Relaxed crystal structures

MgV2F12 (R-3), relaxed in r2SCAN+U+rVV10:
{"group": "R-3", "cell": {"a": 4.843, "c": 26.473}, "sites": [["Mg", "3a", 0, 0, 0], ["V", "6c", 0, 0, 0.2451], ["F", "18f", 0.3543, 0.0519, 0.0438], ["F", "18f", 0.9759, 0.6285, 0.1218]]}

V2(BF4)F6 (P1), relaxed in r2SCAN+U+rVV10:
{"group": "P1", "cell": {"a": 4.795, "b": 4.829, "c": 8.616, "alpha": 87.73, "beta": 89.8, "gamma": 60.38}, "sites": [["V", "1a", 0, 0, 0], ["V", "1a", 0.3239, 0.3605, 0.7229], ["B", "1a", 0.6468, 0.7157, 0.513], ["F", "1a", 0.0173, 0.3068, 0.8327], ["F", "1a", 0.3001, 0.6852, 0.8399], ["F", "1a", 0.3168, 0.0141, 0.082], ["F", "1a", 0.3947, 0.0021, 0.577], ["F", "1a", 0.6064, 0.4547, 0.5735], ["F", "1a", 0.6413, 0.733, 0.3601], ["F", "1a", 0.6802, 0.0447, 0.8353], ["F", "1a", 0.696, 0.3, 0.1058], ["F", "1a", 0.9454, 0.6685, 0.5769], ["F", "1a", 0.9724, 0.687, 0.0833]]}

VF4 (C2/c), relaxed in r2SCAN+U+rVV10:
{"group": "C2/c", "cell": {"a": 27.908, "b": 7.159, "c": 11.651, "beta": 117.98}, "sites": [["V", "4a", 0, 0, 0], ["V", "4b", 0, 0.5, 0], ["V", "4c", 0.25, 0.25, 0], ["V", "4d", 0.25, 0.25, 0.5], ["V", "8f", 0.1257, 0.6219, 0.002], ["V", "8f", 0.1271, 0.1219, 0.0068], ["F", "8f", 0.0137, 0.2498, 0.071], ["F", "8f", 0.1391, 0.8653, 0.0761], ["F", "8f", 0.2639, 0.4999, 0.0701], ["F", "8f", 0.3889, 0.1348, 0.067], ["F", "8f", 0.9489, 0.9403, 0.0636], ["F", "8f", 0.0764, 0.5594, 0.0698], ["F", "8f", 0.2033, 0.1855, 0.0751], ["F", "8f", 0.3256, 0.8155, 0.0679], ["F", "8f", 0.0521, 0.9156, 0.1424], ["F", "8f", 0.18, 0.5307, 0.1373], ["F", "8f", 0.306, 0.1726, 0.1384], ["F", "8f", 0.428, 0.8067, 0.1433], ["F", "8f", 1.0018, 0.5828, 0.1407], ["F", "8f", 0.1304, 0.1922, 0.1522], ["F", "8f", 0.2512, 0.8283, 0.1416], ["F", "8f", 0.3709, 0.471, 0.1272]]}

VF4 (C2/c), relaxed in r2SCAN+U+rVV10:
{"group": "C2/c", "cell": {"a": 18.889, "b": 10.872, "c": 10.808, "beta": 109.44}, "sites": [["V", "4a", 0, 0, 0], ["V", "4c", 0.25, 0.25, 0], ["V", "8f", 0.1244, 0.6251, -0.0004], ["V", "8f", 0.0607, 0.3155, -0.0073], ["V", "8f", 0.19, 0.9338, 0.007], ["F", "8f", 0.0425, 0.1593, 0.0606], ["F", "8f", 0.1719, 0.7769, 0.075], ["F", "8f", 0.2925, 0.4096, 0.0595], ["F", "8f", 0.4221, 0.0276, 0.0769], ["F", "8f", 0.9166, 0.0349, 0.0594], ["F", "8f", 0.0454, 0.654, 0.0749], ["F", "8f", 0.1681, 0.2855, 0.0631], ["F", "8f", 0.297, 0.9033, 0.0735], ["F", "8f", 0.049, 0.9382, 0.1517], ["F", "8f", 0.1754, 0.5458, 0.1389], ["F", "8f", 0.3002, 0.1881, 0.1508], ["F", "8f", 0.4292, 0.7944, 0.1371], ["F", "8f", 0.0665, 0.3886, 0.1376], ["F", "8f", 0.1943, 0, 0.1543], ["F", "8f", 0.3154, 0.6381, 0.1385], ["F", "8f", 0.4389, 0.2553, 0.1498]]}

SrV2F12 (P21), relaxed in r2SCAN+U+rVV10:
{"group": "P2_1", "cell": {"a": 5.041, "b": 18.841, "c": 5.036, "beta": 120.15}, "sites": [["Sr", "2a", 0.1826, 0.25, 0.0134], ["V", "2a", 0.8475, 0.3901, 0.3342], ["V", "2a", 0.5145, 0.1106, 0.6762], ["F", "2a", 0.5929, 0.3236, 0.0434], ["F", "2a", 0.157, 0.3302, 0.3761], ["F", "2a", 0.8258, 0.3278, 0.6085], ["F", "2a", 0.7844, 0.1722, 0.9789], ["F", "2a", 0.2195, 0.1756, 0.6391], ["F", "2a", 0.5559, 0.1732, 0.4143], ["F", "2a", 0.1152, 0.4406, 0.6324], ["F", "2a", 0.5302, 0.4332, 0.2993], ["F", "2a", 0.861, 0.4359, 0.0467], ["F", "2a", 0.2333, 0.065, 0.3674], ["F", "2a", 0.8169, 0.0625, 0.7051], ["F", "2a", 0.4773, 0.0653, 0.952]]}

SrV2F12 (C2/c), relaxed in r2SCAN+U+rVV10:
{"group": "C2/c", "cell": {"a": 18.501, "b": 4.651, "c": 18.652, "beta": 103.75}, "sites": [["Sr", "4a", 0, 0, 0], ["Sr", "4c", 0.25, 0.25, 0], ["V", "8f", 0.1335, 0.6765, 0.1341], ["V", "8f", 0.381, 0.9149, 0.1306], ["F", "8f", 0.1382, 0.9786, 0.07], ["F", "8f", 0.3888, 0.2141, 0.0662], ["F", "8f", 0.0533, 0.8496, 0.1481], ["F", "8f", 0.2987, 0.0912, 0.1397], ["F", "8f", 0.194, 0.8418, 0.206], ["F", "8f", 0.4366, 0.0965, 0.2025], ["F", "8f", 0.1211, 0.3752, 0.1832], ["F", "8f", 0.3668, 0.6207, 0.181], ["F", "8f", 0.2053, 0.5153, 0.0989], ["F", "8f", 0.4559, 0.7531, 0.1009], ["F", "8f", 0.0663, 0.5223, 0.0505], ["F", "8f", 0.3177, 0.7555, 0.0465]]}

SrV2F12 (C2/c), no spin, relaxed in r2SCAN+U+rVV10:
{"group": "C2/c", "cell": {"a": 18.49, "b": 4.646, "c": 18.891, "beta": 75.44}, "sites": [["Sr", "4a", 0, 0, 0], ["Sr", "4c", 0.25, 0.25, 0], ["V", "8f", 0.0667, 0.6671, 0.1297], ["V", "8f", 0.3165, 0.9207, 0.1333], ["F", "8f", 0.1076, 0.9643, 0.0661], ["F", "8f", 0.3516, 0.225, 0.0697], ["F", "8f", 0.9804, 0.8464, 0.1371], ["F", "8f", 0.2292, 0.0928, 0.1497], ["F", "8f", 0.0852, 0.8436, 0.2026], ["F", "8f", 0.3446, 0.0866, 0.2027], ["F", "8f", 0.0256, 0.3727, 0.1784], ["F", "8f", 0.2814, 0.6191, 0.1827], ["F", "8f", 0.1558, 0.5009, 0.1015], ["F", "8f", 0.4057, 0.761, 0.0965], ["F", "8f", 0.0456, 0.5069, 0.0458], ["F", "8f", 0.2894, 0.7688, 0.051]]}

MgV2F12 (R-3), relaxed in r2SCAN+U+rVV10:
{"group": "R-3", "cell": {"a": 9.721, "c": 26.344}, "sites": [["Mg", "3a", 0, 0, 0], ["Mg", "9d", 0.5, 0, 0.5], ["V", "6c", 0, 0, 0.2552], ["V", "18f", 0.5, 0.9864, 0.2516], ["F", "18f", 0.1774, 0.0281, 0.956], ["F", "18f", 0.1783, 0.0184, 0.4557], ["F", "18f", 0.6786, 0.0289, 0.4555], ["F", "18f", 0.4736, 0.1501, 0.4568], ["F", "18f", 0.3498, 0.823, 0.4561], ["F", "18f", 0.6784, 0.019, 0.9558], ["F", "18f", 0.48, 0.1586, 0.9552], ["F", "18f", 0.3415, 0.8213, 0.9555]]}

MgV2F12 (P31c), relaxed in r2SCAN+U+rVV10:
{"group": "P31c", "cell": {"a": 4.841, "c": 17.678}, "sites": [["Mg", "2b", "1/3", "2/3", 0], ["V", "2a", 0, 0, 0.1321], ["V", "2b", "1/3", "2/3", 0.368], ["F", "6c", 0.6875, 0.7186, 0.0656], ["F", "6c", 0.9789, 0.6152, 0.9344], ["F", "6c", 0.3099, 0.2949, 0.1824], ["F", "6c", 0.3579, 0.0373, 0.8176]]}
